Relaxed structures from a DFT study of the fcc Cu(111) / Al-terminated Cmmm Al2Ti(001) junction

They can include metastable forms and reference structures, such as a clean host or a free molecule. Learned potentials proposed many of the starting structures, and made any amorphous part.

One of the parted halves (Cu90), relaxed in r2SCAN with the first 36 atoms held:
90
Lattice="8.5898 0 0 -2.3411 11.3006 0 0 0 32" pbc="T T F"
Cu 0.771 1.156 6.5
Cu 5.066 1.156 6.5
Cu 2.897 2.412 6.5
Cu 7.192 2.412 6.5
Cu 0.728 3.667 6.5
Cu 5.023 3.667 6.5
Cu 2.854 4.923 6.5
Cu 7.149 4.923 6.5
Cu 0.685 6.178 6.5
Cu 4.98 6.178 6.5
Cu -1.484 7.434 6.5
Cu 2.811 7.434 6.5
Cu 0.642 8.69 6.5
Cu 4.937 8.69 6.5
Cu -1.527 9.945 6.5
Cu 2.768 9.945 6.5
Cu 0.599 11.201 6.5
Cu 4.894 11.201 6.5
Cu 3.619 1.176 8.583
Cu 7.914 1.176 8.583
Cu 1.45 2.431 8.583
Cu 5.745 2.431 8.583
Cu -0.719 3.687 8.583
Cu 3.576 3.687 8.583
Cu 1.407 4.943 8.583
Cu 5.702 4.943 8.583
Cu -0.762 6.198 8.583
Cu 3.533 6.198 8.583
Cu 1.364 7.454 8.583
Cu 5.659 7.454 8.583
Cu -0.805 8.71 8.583
Cu 3.49 8.71 8.583
Cu 1.321 9.965 8.583
Cu 5.616 9.965 8.583
Cu -0.848 11.221 8.583
Cu 3.447 11.221 8.583
Cu 2.167 1.197 10.659
Cu 6.462 1.197 10.659
Cu -0.002 2.452 10.659
Cu 4.293 2.453 10.66
Cu 2.124 3.708 10.659
Cu 6.419 3.708 10.66
Cu -0.045 4.963 10.66
Cu 4.25 4.963 10.66
Cu 2.081 6.219 10.659
Cu 6.376 6.219 10.66
Cu -0.088 7.475 10.66
Cu 4.207 7.474 10.66
Cu 2.038 8.73 10.659
Cu 6.333 8.73 10.659
Cu -0.131 9.986 10.659
Cu 4.164 9.986 10.659
Cu -2.3 11.241 10.659
Cu 1.995 11.242 10.66
Cu 0.715 1.217 12.735
Cu 5.01 1.217 12.736
Cu 2.841 2.473 12.737
Cu 7.135 2.473 12.737
Cu 0.671 3.728 12.736
Cu 4.967 3.729 12.738
Cu 2.798 4.984 12.736
Cu 7.092 4.984 12.737
Cu 0.629 6.239 12.736
Cu 4.924 6.239 12.737
Cu -1.54 7.495 12.736
Cu 2.755 7.495 12.736
Cu 0.586 8.751 12.736
Cu 4.881 8.751 12.736
Cu -1.583 10.007 12.735
Cu 2.712 10.006 12.736
Cu 0.543 11.262 12.736
Cu 4.838 11.262 12.736
Cu 3.563 1.234 14.803
Cu 7.857 1.233 14.802
Cu 1.394 2.489 14.801
Cu 5.688 2.489 14.803
Cu -0.775 3.745 14.802
Cu 3.519 3.745 14.804
Cu 1.35 5 14.801
Cu 5.646 4.999 14.805
Cu -0.819 6.256 14.802
Cu 3.476 6.256 14.802
Cu 1.307 7.512 14.801
Cu 5.603 7.511 14.802
Cu -0.861 8.767 14.801
Cu 3.435 8.767 14.802
Cu 1.265 10.023 14.802
Cu 5.56 10.023 14.801
Cu -0.903 11.279 14.801
Cu 3.39 11.279 14.802

One of the parted halves (Al44Ti16), relaxed in r2SCAN with the first 24 atoms held:
60
Lattice="8.5898 0 0 -2.3411 11.3006 0 0 0 32" pbc="T T F"
Ti 5.595 2.239 22.93
Al 2.832 2.328 22.93
Ti 0.069 2.417 22.93
Ti 2.862 5.064 22.93
Al 0.099 5.153 22.93
Ti 5.926 5.243 22.93
Ti 0.13 7.889 22.93
Al 5.956 7.978 22.93
Ti 3.193 8.068 22.93
Ti 5.987 10.714 22.93
Al 3.224 10.804 22.93
Ti 0.46 10.893 22.93
Al 1.278 0.862 24.909
Al 4.198 0.915 24.909
Al 7.119 0.969 24.909
Al 1.466 3.741 24.909
Al 7.135 3.687 24.909
Al 4.386 3.794 24.909
Al 4.402 6.512 24.909
Al -1.267 6.566 24.909
Al 1.654 6.619 24.909
Al 1.669 9.337 24.909
Al -1.079 9.445 24.909
Al 4.59 9.391 24.909
Al 4.197 0.916 16.961
Al 1.467 3.74 16.963
Al -1.267 6.564 16.964
Al 4.592 9.389 16.961
Al 1.368 0.938 17.113
Al 7.03 0.896 17.107
Al 4.298 3.718 17.11
Al 7.225 3.761 17.111
Al 1.567 6.545 17.109
Al 4.491 6.588 17.114
Al -1.166 9.368 17.112
Al 1.76 9.412 17.109
Ti 5.602 2.248 18.998
Al 2.833 2.328 18.989
Ti 0.063 2.409 18.998
Ti 2.868 5.072 18.997
Al 0.1 5.154 18.987
Ti 5.919 5.232 18.997
Ti 0.138 7.897 18.998
Al 5.958 7.978 18.989
Ti 3.188 8.059 18.999
Ti 5.994 10.724 18.994
Al 3.225 10.804 18.986
Ti 0.455 10.883 18.998
Al 1.277 0.86 20.967
Al 4.199 0.915 20.959
Al 7.12 0.97 20.967
Al 1.466 3.741 20.96
Al 7.134 3.685 20.967
Al 4.387 3.795 20.968
Al 4.401 6.51 20.967
Al -1.267 6.565 20.959
Al 1.655 6.621 20.968
Al 1.669 9.336 20.967
Al -1.078 9.446 20.967
Al 4.591 9.392 20.959
